Relaxed structures from a DFT study of the reaction H(g) + Cl* → HCl(g) (abstraction by a radical) at a surface Si atom on Cl-covered Si(110)

They can include metastable forms and reference structures, such as a clean host or a free molecule. Learned potentials proposed many of the starting structures, and made any amorphous part.

A slab (Cl12H12Si60), relaxed in r2SCAN+rVV10 with the first 24 atoms held:
84
Lattice="11.5311 0 0 0 10.8716 0 0 0 22.5" pbc="T T F"
H 0 0.499 6
H 3.844 0.499 6
H 7.687 0.499 6
H 1.922 3.578 6
H 5.766 3.578 6
H 9.609 3.578 6
H 0 5.934 6
H 3.844 5.934 6
H 7.687 5.934 6
H 1.922 9.014 6
H 5.766 9.014 6
H 9.609 9.014 6
Si 0 1.359 7.217
Si 3.844 1.359 7.217
Si 7.687 1.359 7.217
Si 1.922 2.718 7.217
Si 5.766 2.718 7.217
Si 9.609 2.718 7.217
Si 0 6.795 7.217
Si 3.844 6.795 7.217
Si 7.687 6.795 7.217
Si 1.922 8.154 7.217
Si 5.766 8.154 7.217
Si 9.609 8.154 7.217
Si 1.922 4.077 9.131
Si 5.765 4.077 9.131
Si 9.609 4.077 9.131
Si 0 5.434 9.128
Si 3.843 5.434 9.128
Si 7.687 5.434 9.128
Si 1.922 9.513 9.131
Si 5.765 9.513 9.131
Si 9.609 9.513 9.131
Si 0 10.87 9.128
Si 3.843 10.87 9.128
Si 7.687 10.87 9.128
Si 0 1.364 11.041
Si 3.843 1.364 11.041
Si 7.687 1.363 11.041
Si 1.921 2.713 11.048
Si 5.765 2.713 11.048
Si 9.609 2.713 11.048
Si 0 6.799 11.041
Si 3.843 6.799 11.041
Si 7.687 6.799 11.041
Si 1.921 8.149 11.048
Si 5.765 8.149 11.048
Si 9.609 8.149 11.048
Si -0.001 5.419 12.941
Si 3.843 5.419 12.941
Si 7.687 5.419 12.941
Si -0.001 10.855 12.941
Si 3.843 10.855 12.94
Si 7.687 10.855 12.941
Si 1.921 4.092 12.954
Si 5.765 4.092 12.954
Si 9.609 4.092 12.954
Si 1.921 9.527 12.954
Si 5.765 9.527 12.954
Si 9.609 9.527 12.954
Si -0.001 1.387 14.802
Si 3.843 1.387 14.801
Si 7.687 1.387 14.802
Si 1.921 2.682 14.816
Si 5.765 2.682 14.817
Si 9.608 2.682 14.817
Si -0.001 6.823 14.801
Si 3.843 6.823 14.802
Si 7.687 6.823 14.801
Si 1.921 8.118 14.817
Si 5.765 8.118 14.817
Si 9.609 8.118 14.817
Cl 0 0.556 16.672
Cl 3.843 0.554 16.671
Cl 7.685 0.555 16.671
Cl 1.923 3.447 16.716
Cl 5.764 3.445 16.717
Cl 9.608 3.446 16.717
Cl 3.843 5.991 16.672
Cl 7.687 5.99 16.671
Cl 11.529 5.991 16.671
Cl 1.921 8.883 16.716
Cl 5.765 8.882 16.717
Cl 9.609 8.881 16.717

A slab (Cl11H12Si60, net moment 1 μB), relaxed in r2SCAN+rVV10 with the first 24 atoms held:
83
Lattice="11.5311 0 0 0 10.8716 0 0 0 22.5" pbc="T T F"
H 0 0.499 6
H 3.844 0.499 6
H 7.687 0.499 6
H 1.922 3.578 6
H 5.766 3.578 6
H 9.609 3.578 6
H 0 5.934 6
H 3.844 5.934 6
H 7.687 5.934 6
H 1.922 9.014 6
H 5.766 9.014 6
H 9.609 9.014 6
Si 0 1.359 7.217
Si 3.844 1.359 7.217
Si 7.687 1.359 7.217
Si 1.922 2.718 7.217
Si 5.766 2.718 7.217
Si 9.609 2.718 7.217
Si 0 6.795 7.217
Si 3.844 6.795 7.217
Si 7.687 6.795 7.217
Si 1.922 8.154 7.217
Si 5.766 8.154 7.217
Si 9.609 8.154 7.217
Si 1.917 4.072 9.144
Si 5.766 4.079 9.109
Si 9.614 4.072 9.144
Si 0 5.442 9.141
Si 3.841 5.43 9.113
Si 7.69 5.43 9.113
Si 1.918 9.511 9.136
Si 5.766 9.519 9.136
Si 9.613 9.512 9.136
Si 0 10.867 9.116
Si 3.837 10.87 9.134
Si 7.694 10.87 9.134
Si 0 1.337 11.036
Si 5.766 2.689 10.993
Si 3.841 6.814 11.003
Si 7.691 6.814 11.003
Si 3.838 1.353 11.059
Si 7.693 1.353 11.059
Si 1.912 2.703 11.07
Si 9.619 2.703 11.07
Si 0 6.81 11.064
Si 1.926 8.162 11.069
Si 5.766 8.165 11.063
Si 9.605 8.163 11.069
Si 5.766 4.088 12.851
Si 3.841 5.401 12.854
Si 7.69 5.401 12.854
Si 0 10.807 12.92
Si 3.858 0.02 13.004
Si 7.674 0.02 13.004
Si 1.911 4.085 12.984
Si 9.62 4.084 12.985
Si 0 5.436 12.975
Si 1.955 9.513 13.01
Si 5.766 9.536 12.995
Si 9.576 9.513 13.01
Si 3.876 6.731 14.743
Si 7.655 6.731 14.743
Si 0.001 1.34 14.756
Si 5.766 2.825 14.77
Si 5.765 8.071 14.825
Si 3.895 1.471 14.863
Si 7.636 1.472 14.863
Si 1.905 2.666 14.863
Si 9.627 2.665 14.864
Si 0 6.836 14.857
Si 1.972 8.064 14.873
Si 9.559 8.064 14.873
Cl 0.002 0.297 16.521
Cl 4.007 5.591 16.454
Cl 7.524 5.591 16.453
Cl 3.954 0.594 16.716
Cl 7.576 0.596 16.717
Cl 11.529 5.985 16.721
Cl 1.788 3.337 16.802
Cl 9.744 3.336 16.803
Cl 2.123 8.768 16.797
Cl 5.765 8.754 16.761
Cl 9.408 8.768 16.797

A slab (Cl12H12Si60), relaxed in r2SCAN+rVV10 with the first 24 atoms held:
84
Lattice="11.5311 0 0 0 10.8716 0 0 0 25" pbc="T T F"
H 0 0.499 6
H 3.844 0.499 6
H 7.687 0.499 6
H 1.922 3.578 6
H 5.766 3.578 6
H 9.609 3.578 6
H 0 5.934 6
H 3.844 5.934 6
H 7.687 5.934 6
H 1.922 9.014 6
H 5.766 9.014 6
H 9.609 9.014 6
Si 0 1.359 7.217
Si 3.844 1.359 7.217
Si 7.687 1.359 7.217
Si 1.922 2.718 7.217
Si 5.766 2.718 7.217
Si 9.609 2.718 7.217
Si 0 6.795 7.217
Si 3.844 6.795 7.217
Si 7.687 6.795 7.217
Si 1.922 8.154 7.217
Si 5.766 8.154 7.217
Si 9.609 8.154 7.217
Si 1.922 4.077 9.131
Si 5.765 4.077 9.131
Si 9.609 4.077 9.131
Si 0 5.434 9.128
Si 3.843 5.434 9.128
Si 7.687 5.434 9.128
Si 1.922 9.513 9.131
Si 5.765 9.513 9.131
Si 9.609 9.513 9.131
Si 0 10.87 9.128
Si 3.843 10.87 9.128
Si 7.687 10.87 9.128
Si 0 1.364 11.041
Si 3.843 1.364 11.041
Si 7.687 1.363 11.041
Si 1.921 2.713 11.048
Si 5.765 2.713 11.048
Si 9.609 2.713 11.048
Si 0 6.799 11.041
Si 3.843 6.799 11.041
Si 7.687 6.799 11.041
Si 1.921 8.149 11.048
Si 5.765 8.149 11.048
Si 9.609 8.149 11.048
Si -0.001 5.419 12.941
Si 3.843 5.419 12.941
Si 7.687 5.419 12.941
Si -0.001 10.855 12.941
Si 3.843 10.855 12.941
Si 7.687 10.855 12.941
Si 1.921 4.092 12.954
Si 5.765 4.092 12.954
Si 9.609 4.091 12.954
Si 1.921 9.527 12.954
Si 5.765 9.527 12.954
Si 9.609 9.527 12.954
Si -0.001 1.387 14.802
Si 3.843 1.387 14.801
Si 7.687 1.387 14.802
Si 1.921 2.682 14.817
Si 5.765 2.682 14.817
Si 9.608 2.682 14.817
Si -0.001 6.823 14.801
Si 3.843 6.823 14.802
Si 7.687 6.823 14.802
Si 1.921 8.118 14.817
Si 5.765 8.118 14.817
Si 9.608 8.118 14.817
Cl 0 0.555 16.672
Cl 3.843 0.554 16.671
Cl 7.685 0.554 16.671
Cl 1.923 3.447 16.717
Cl 5.764 3.445 16.717
Cl 9.608 3.445 16.718
Cl 3.843 5.991 16.672
Cl 7.687 5.99 16.671
Cl 11.529 5.991 16.671
Cl 1.921 8.883 16.717
Cl 5.765 8.882 16.718
Cl 9.609 8.881 16.718

A slab (Cl11H12Si60, net moment 1 μB), relaxed in r2SCAN+rVV10 with the first 24 atoms held:
83
Lattice="11.5311 0 0 0 10.8716 0 0 0 25" pbc="T T F"
H 0 0.499 6
H 3.844 0.499 6
H 7.687 0.499 6
H 1.922 3.578 6
H 5.766 3.578 6
H 9.609 3.578 6
H 0 5.934 6
H 3.844 5.934 6
H 7.687 5.934 6
H 1.922 9.014 6
H 5.766 9.014 6
H 9.609 9.014 6
Si 0 1.359 7.217
Si 3.844 1.359 7.217
Si 7.687 1.359 7.217
Si 1.922 2.718 7.217
Si 5.766 2.718 7.217
Si 9.609 2.718 7.217
Si 0 6.795 7.217
Si 3.844 6.795 7.217
Si 7.687 6.795 7.217
Si 1.922 8.154 7.217
Si 5.766 8.154 7.217
Si 9.609 8.154 7.217
Si 1.917 4.072 9.145
Si 5.765 4.079 9.11
Si 9.614 4.072 9.145
Si 0 5.442 9.141
Si 3.841 5.43 9.113
Si 7.69 5.43 9.113
Si 1.918 9.511 9.136
Si 5.766 9.519 9.136
Si 9.613 9.511 9.136
Si 0 10.867 9.116
Si 3.837 10.869 9.134
Si 7.694 10.869 9.134
Si 0 1.337 11.035
Si 5.766 2.689 10.993
Si 3.841 6.813 11.003
Si 7.691 6.813 11.003
Si 3.838 1.353 11.058
Si 7.693 1.353 11.058
Si 1.913 2.703 11.071
Si 9.618 2.703 11.071
Si 0 6.81 11.063
Si 1.926 8.162 11.069
Si 5.766 8.165 11.064
Si 9.605 8.162 11.069
Si 5.765 4.085 12.853
Si 3.841 5.4 12.853
Si 7.69 5.4 12.853
Si 0 10.807 12.918
Si 3.857 0.019 13.002
Si 7.674 0.019 13.002
Si 1.911 4.084 12.987
Si 9.62 4.084 12.987
Si 0 5.435 12.972
Si 1.954 9.513 13.011
Si 5.765 9.535 12.997
Si 9.577 9.513 13.011
Si 3.876 6.729 14.743
Si 7.655 6.729 14.743
Si 0 1.339 14.755
Si 5.766 2.826 14.775
Si 5.766 8.069 14.828
Si 3.896 1.469 14.86
Si 7.635 1.469 14.86
Si 1.906 2.663 14.865
Si 9.625 2.663 14.865
Si 0 6.833 14.854
Si 1.972 8.062 14.874
Si 9.559 8.062 14.874
Cl 0 0.289 16.516
Cl 4.009 5.585 16.451
Cl 7.523 5.586 16.451
Cl 3.955 0.582 16.709
Cl 7.576 0.582 16.709
Cl 0 5.973 16.713
Cl 1.791 3.326 16.807
Cl 9.74 3.326 16.807
Cl 5.766 8.743 16.767
Cl 2.12 8.758 16.801
Cl 9.411 8.758 16.801
